Relaxed surfaces of Cs3Tb2Te2Cl4Br (Pmmn)

Miller indices refer to the conventional cell with roughly a = 4.3 Å, b = 21.4 Å, c = 9.6 Å. A slab's termination, or an adsorbate's site, needn't be the most stable one. Unless it was free, the lattice is the bulk crystal's, which may come from another functional.

A (010) slab (4 Br, 16 Cl, 12 Cs, 8 Tb and 8 Te atoms), relaxed in r2SCAN+rVV10:
48
Lattice="8.504 0 0 0 9.4538 0 0 0 38.0409" pbc="T T F"
Br 7.363 3.032 8.229
Cs 7.375 9.13 8.465
Cl 3.108 6.508 10.341
Cl 7.362 6.462 10.486
Cs 0.998 3.923 10.774
Cs 5.221 3.924 10.772
Te 0.957 0.316 11.744
Te 5.263 0.316 11.741
Tb 3.11 7.823 12.58
Tb 7.361 7.809 12.721
Cl 1.005 6.224 13.512
Cl 5.214 6.224 13.512
Cl 3.108 3.117 13.808
Cl 7.362 3.127 13.814
Tb 0.985 1.49 14.596
Tb 5.234 1.491 14.593
Te 3.11 8.989 15.421
Te 7.361 9.007 15.501
Cs 7.361 5.434 16.622
Cs 3.109 5.451 16.592
Cl 0.988 2.716 16.944
Cl 5.23 2.716 16.942
Cs 3.109 0.602 18.986
Br 0.983 6.993 19.02
Br 5.235 6.993 19.021
Cs 7.361 0.602 19.055
Cl 0.978 2.716 21.099
Cl 5.24 2.716 21.097
Cs 3.109 5.434 21.419
Cs 7.361 5.451 21.449
Te 3.109 9.007 22.54
Te 7.362 8.989 22.62
Tb 0.982 1.491 23.447
Tb 5.237 1.49 23.445
Cl 3.11 3.127 24.227
Cl 7.36 3.117 24.233
Cl 0.962 6.224 24.529
Cl 5.257 6.224 24.529
Tb 3.109 7.809 25.32
Tb 7.362 7.823 25.461
Te 1.011 0.316 26.299
Te 5.209 0.316 26.297
Cs 0.969 3.924 27.269
Cs 5.25 3.923 27.266
Cl 3.11 6.462 27.555
Cl 7.36 6.508 27.7
Cs 3.123 9.13 29.576
Br 3.111 3.032 29.812

A (010) slab (2 Br, 8 Cl, 6 Cs, 4 Tb and 4 Te atoms), relaxed in r2SCAN+rVV10 with the first 13 atoms held:
24
Lattice="4.252 0 0 0 9.4538 0 0 0 36.0013" pbc="T T F"
Tb 3.189 7.904 12.583
Te 1.063 0.438 13.396
Cs 1.063 3.979 14.561
Cl 3.189 6.707 14.941
Br 3.189 2.449 16.981
Cs 1.063 8.849 16.981
Cl 3.189 6.707 19.02
Cs 1.063 3.979 19.401
Te 1.063 0.438 20.566
Tb 3.189 7.904 21.378
Cl 1.063 6.274 22.15
Cl 3.189 3.18 22.642
Tb 1.063 1.55 23.414
Cl 1.063 2.957 8.36
Cs 3.189 5.411 8.92
Te 3.189 9.004 9.704
Tb 1.063 1.516 10.534
Cl 3.189 3.114 11.445
Cl 1.063 6.245 11.805
Te 3.189 9.016 24.204
Cs 3.189 5.492 25.509
Cl 1.063 2.682 25.827
Cs 3.189 0.441 27.725
Br 1.063 7.206 27.721

A (001) slab (4 Br, 16 Cl, 12 Cs, 8 Tb and 8 Te atoms), relaxed in r2SCAN+rVV10 with the first 34 atoms held:
48
Lattice="4.252 0 0 0 21.6609 0 0 0 39.8443" pbc="T T F"
Tb 3.189 1.018 13.646
Tb 3.189 9.813 13.646
Cs 1.063 5.415 14.591
Te 3.189 12.66 14.757
Te 3.189 19.831 14.757
Te 1.063 1.83 15.634
Te 1.063 9 15.634
Cs 3.189 16.246 15.8
Tb 1.063 11.848 16.745
Tb 1.063 20.643 16.745
Br 3.189 5.415 17.644
Cl 1.063 14.206 17.942
Cl 1.063 18.285 17.942
Cl 3.189 11.076 18.375
Cl 3.189 21.415 18.375
Cs 1.063 2.995 19.174
Cs 1.063 7.835 19.174
Cs 3.189 13.825 20.67
Cs 3.189 18.666 20.67
Cl 1.063 0.246 21.469
Cl 1.063 10.585 21.469
Cl 3.189 3.376 21.902
Cl 3.189 7.455 21.902
Br 1.063 16.246 22.2
Tb 3.189 1.018 23.099
Tb 3.189 9.813 23.099
Cs 1.063 5.415 24.044
Te 3.189 12.66 24.211
Te 3.189 19.831 24.211
Te 1.063 1.83 25.087
Te 1.063 9 25.087
Cs 3.189 16.246 25.254
Tb 1.063 11.848 26.199
Tb 1.063 20.643 26.199
Br 3.189 5.415 8.505
Cs 1.063 3.082 9.83
Cs 1.063 7.749 9.83
Cl 1.063 0.389 11.989
Cl 1.063 10.441 11.989
Cl 3.189 3.42 12.483
Cl 3.189 7.41 12.483
Cl 1.063 14.251 27.361
Cl 1.063 18.24 27.361
Cl 3.189 11.22 27.855
Cl 3.189 21.272 27.855
Cs 3.189 13.912 30.014
Cs 3.189 18.579 30.014
Br 1.063 16.246 31.34

A (021) slab (4 Br, 16 Cl, 12 Cs, 8 Tb and 8 Te atoms), relaxed in r2SCAN+rVV10:
48
Lattice="4.252 0 0 0 28.7522 0 0 0 29.7132" pbc="T T F"
Cl 1.063 14.575 8.436
Cs 3.189 6.814 8.602
Cl 1.063 9.293 8.639
Cl 1.063 28.333 8.965
Cs 1.063 24.858 9.23
Te 3.189 3.123 9.614
Tb 3.189 15.927 9.556
Br 3.189 22.325 9.973
Te 1.063 17.934 10.234
Cs 3.189 11.201 10.303
Tb 3.189 0.226 10.608
Cl 1.063 6.35 11.306
Cl 3.189 26.422 11.407
Tb 1.063 3.723 11.69
Te 3.189 14.595 12.138
Cs 1.063 21.147 12.379
Te 1.063 0.862 12.667
Tb 1.063 16.605 13.03
Br 1.063 10.654 13.149
Cl 3.189 4.174 13.467
Cs 3.189 7.773 13.644
Cl 3.189 18.244 13.719
Cl 3.189 23.244 14.275
Cs 1.063 26.266 14.302
Cs 3.189 12.587 15.411
Cl 1.063 15.61 15.438
Cl 1.063 20.61 15.994
Cs 1.063 2.329 16.069
Cl 1.063 5.927 16.246
Br 3.189 28.2 16.564
Tb 3.189 22.249 16.684
Te 3.189 9.24 17.046
Cs 3.189 17.706 17.334
Te 1.063 24.258 17.575
Tb 3.189 6.379 18.023
Cl 1.063 12.432 18.307
Cl 3.189 3.751 18.408
Tb 1.063 9.876 19.105
Cs 1.063 27.653 19.411
Te 3.189 20.92 19.479
Br 1.063 16.529 19.741
Te 1.063 6.978 20.099
Tb 1.063 22.927 20.157
Cs 3.189 13.996 20.483
Cl 3.189 10.52 20.749
Cl 3.189 0.809 21.074
Cs 1.063 3.288 21.111
Cl 3.189 24.279 21.278

A (021) slab (4 Br, 16 Cl, 12 Cs, 8 Tb and 8 Te atoms), relaxed in r2SCAN+rVV10 with the first 24 atoms held:
48
Lattice="4.252 0 0 0 28.7522 0 0 0 32.0804" pbc="T T F"
Cl 3.189 10.027 12.63
Tb 1.063 16.162 12.977
Te 3.189 27.085 13.352
Cs 1.063 4.873 13.507
Te 1.063 13.286 14.013
Br 1.063 23.062 14.196
Tb 1.063 0.252 14.316
Cs 3.189 20.233 14.634
Cl 3.189 16.652 14.713
Cl 3.189 1.906 15.036
Cl 3.189 6.954 15.312
Cs 1.063 9.899 15.585
Cs 3.189 25.07 16.496
Cl 1.063 28.015 16.768
Cl 1.063 4.311 17.044
Cs 1.063 14.736 17.446
Cl 1.063 18.317 17.367
Tb 3.189 5.965 17.764
Br 3.189 11.907 17.885
Te 3.189 21.683 18.068
Cs 3.189 1.344 18.574
Te 1.063 7.884 18.728
Tb 3.189 18.807 19.103
Cl 1.063 24.942 19.451
Cl 3.189 0.927 8.273
Cs 1.063 3.572 8.612
Cl 1.063 26.805 9.94
Cl 1.063 11.947 10.289
Cs 1.063 8.632 10.538
Br 3.189 5.712 10.564
Tb 3.189 28.477 10.592
Te 3.189 15.491 10.917
Te 1.063 1.642 11.632
Cs 3.189 23.831 11.62
Tb 3.189 12.717 11.931
Cl 1.063 18.753 12.496
Cl 3.189 16.216 19.584
Tb 1.063 22.252 20.149
Te 3.189 4.575 20.448
Cs 1.063 11.138 20.461
Te 1.063 19.478 21.163
Br 1.063 0.505 21.517
Tb 1.063 6.492 21.488
Cs 3.189 26.337 21.542
Cl 3.189 23.022 21.791
Cl 3.189 8.164 22.141
Cs 3.189 2.645 23.469
Cl 1.063 5.29 23.807

A (001) slab (4 Br, 16 Cl, 12 Cs, 8 Tb and 8 Te atoms), relaxed in r2SCAN+rVV10 with the first 24 atoms held:
48
Lattice="4.252 0 0 0 21.6609 0 0 0 33.7909" pbc="T T F"
Te 1.063 1.83 12.607
Te 1.063 9 12.607
Cs 3.189 16.246 12.773
Tb 1.063 11.848 13.718
Tb 1.063 20.643 13.718
Br 3.189 5.415 14.617
Cl 1.063 14.206 14.915
Cl 1.063 18.285 14.915
Cl 3.189 11.076 15.349
Cl 3.189 21.415 15.349
Cs 1.063 2.995 16.147
Cs 1.063 7.835 16.147
Cs 3.189 13.825 17.644
Cs 3.189 18.666 17.644
Cl 1.063 0.246 18.442
Cl 1.063 10.585 18.442
Cl 3.189 3.376 18.876
Cl 3.189 7.455 18.876
Br 1.063 16.246 19.174
Tb 3.189 1.018 20.073
Tb 3.189 9.813 20.073
Cs 1.063 5.415 21.018
Te 3.189 12.66 21.184
Te 3.189 19.831 21.184
Cs 3.189 13.525 8.274
Cs 3.189 18.966 8.274
Br 1.063 16.246 8.905
Cl 1.063 0.111 8.981
Cl 1.063 10.719 8.981
Cl 3.189 3.349 9.449
Cl 3.189 7.482 9.449
Tb 3.189 1.088 10.594
Tb 3.189 9.742 10.594
Cs 1.063 5.415 11.396
Te 3.189 12.682 11.748
Te 3.189 19.809 11.748
Te 1.063 1.852 22.043
Te 1.063 8.979 22.043
Cs 3.189 16.246 22.395
Tb 1.063 11.919 23.197
Tb 1.063 20.573 23.197
Cl 1.063 14.179 24.342
Cl 1.063 18.312 24.342
Cl 3.189 10.942 24.81
Cl 3.189 21.55 24.81
Br 3.189 5.415 24.885
Cs 1.063 2.695 25.517
Cs 1.063 8.135 25.517

A (010) slab (8 Br, 32 Cl, 24 Cs, 16 Tb and 16 Te atoms), relaxed in r2SCAN+rVV10 with the first 52 atoms held:
96
Lattice="8.504 0 0 0 9.4538 0 0 0 59.7017" pbc="T T F"
Cs 3.189 0.605 19.02
Cs 7.441 0.605 19.02
Br 1.063 7.005 19.02
Br 5.315 7.005 19.02
Cl 1.063 2.747 21.06
Cl 5.315 2.747 21.06
Cs 3.189 5.475 21.441
Cs 7.441 5.475 21.441
Te 3.189 9.015 22.606
Te 7.441 9.015 22.606
Tb 1.063 1.55 23.418
Tb 5.315 1.55 23.418
Cl 3.189 3.18 24.19
Cl 7.441 3.18 24.19
Cl 1.063 6.274 24.681
Cl 5.315 6.274 24.681
Tb 3.189 7.904 25.453
Tb 7.441 7.904 25.453
Te 1.063 0.438 26.266
Te 5.315 0.438 26.266
Cs 1.063 3.979 27.431
Cs 5.315 3.979 27.431
Cl 3.189 6.707 27.811
Cl 7.441 6.707 27.811
Br 3.189 2.449 29.851
Br 7.441 2.449 29.851
Cs 1.063 8.849 29.851
Cs 5.315 8.849 29.851
Cl 3.189 6.707 31.89
Cl 7.441 6.707 31.89
Cs 1.063 3.979 32.271
Cs 5.315 3.979 32.271
Te 1.063 0.438 33.436
Te 5.315 0.438 33.436
Tb 3.189 7.904 34.248
Tb 7.441 7.904 34.248
Cl 1.063 6.274 35.02
Cl 5.315 6.274 35.02
Cl 3.189 3.18 35.512
Cl 7.441 3.18 35.512
Tb 1.063 1.55 36.284
Tb 5.315 1.55 36.284
Te 3.189 9.015 37.096
Te 7.441 9.015 37.096
Cs 3.189 5.475 38.261
Cs 7.441 5.475 38.261
Cl 1.063 2.747 38.642
Cl 5.315 2.747 38.642
Cs 3.189 0.605 40.681
Cs 7.441 0.605 40.681
Br 1.063 7.005 40.681
Br 5.315 7.005 40.681
Br 7.442 3.031 8.232
Cs 7.439 9.13 8.465
Cl 3.185 6.506 10.349
Cl 7.439 6.458 10.483
Cs 1.074 3.921 10.778
Cs 5.297 3.922 10.772
Te 1.035 0.313 11.745
Te 5.337 0.314 11.744
Tb 3.186 7.82 12.587
Tb 7.437 7.806 12.717
Cl 1.079 6.222 13.516
Cl 5.292 6.221 13.515
Cl 3.185 3.116 13.808
Cl 7.438 3.124 13.815
Tb 1.062 1.488 14.596
Tb 5.309 1.489 14.595
Te 3.186 8.989 15.431
Te 7.437 9.003 15.494
Cs 3.188 5.449 16.599
Cs 7.44 5.433 16.623
Cl 1.066 2.715 16.942
Cl 5.308 2.715 16.941
Cl 1.056 2.715 42.76
Cl 5.318 2.715 42.76
Cs 3.188 5.433 43.079
Cs 7.44 5.449 43.103
Te 3.185 9.003 44.208
Te 7.438 8.989 44.271
Tb 1.057 1.489 45.107
Tb 5.314 1.488 45.106
Cl 3.186 3.124 45.887
Cl 7.437 3.116 45.894
Cl 1.04 6.221 46.187
Cl 5.331 6.222 46.185
Tb 3.185 7.806 46.985
Tb 7.438 7.82 47.114
Te 1.085 0.314 47.958
Te 5.287 0.313 47.957
Cs 1.045 3.922 48.93
Cs 5.326 3.921 48.923
Cl 3.187 6.458 49.219
Cl 7.437 6.506 49.353
Cs 3.187 9.13 51.237
Br 3.19 3.031 51.469

A (010) slab (4 Br, 16 Cl, 12 Cs, 8 Tb and 8 Te atoms), relaxed in r2SCAN+rVV10 with the first 24 atoms held:
48
Lattice="4.252 0 0 0 9.4538 0 0 0 57.6621" pbc="T T F"
Cl 3.189 6.707 19.02
Cs 1.063 3.979 19.401
Te 1.063 0.438 20.566
Tb 3.189 7.904 21.378
Cl 1.063 6.274 22.15
Cl 3.189 3.18 22.642
Tb 1.063 1.55 23.414
Te 3.189 9.015 24.226
Cs 3.189 5.475 25.391
Cl 1.063 2.747 25.772
Cs 3.189 0.605 27.811
Br 1.063 7.005 27.811
Cl 1.063 2.747 29.851
Cs 3.189 5.475 30.231
Te 3.189 9.015 31.396
Tb 1.063 1.55 32.209
Cl 3.189 3.18 32.981
Cl 1.063 6.274 33.472
Tb 3.189 7.904 34.244
Te 1.063 0.438 35.057
Cs 1.063 3.979 36.221
Cl 3.189 6.707 36.602
Br 3.189 2.449 38.642
Cs 1.063 8.849 38.642
Cl 1.063 3.025 8.387
Cs 3.189 5.477 8.94
Te 3.189 9.081 9.708
Tb 1.063 1.583 10.557
Cl 3.189 3.171 11.476
Cl 1.063 6.306 11.798
Tb 3.189 7.972 12.58
Te 1.063 0.461 13.414
Cs 1.063 4 14.572
Cl 3.189 6.729 14.918
Br 3.189 2.448 16.986
Cs 1.063 8.848 16.985
Cl 3.189 6.702 40.652
Cs 1.063 3.969 41.057
Te 1.063 0.436 42.242
Tb 3.189 7.886 43.021
Cl 1.063 6.254 43.773
Cl 3.189 3.169 44.386
Tb 1.063 1.512 45.096
Te 3.189 8.966 45.862
Cs 3.189 5.45 47.212
Cl 1.063 2.629 47.52
Cs 3.189 0.395 49.396
Br 1.063 7.163 49.411
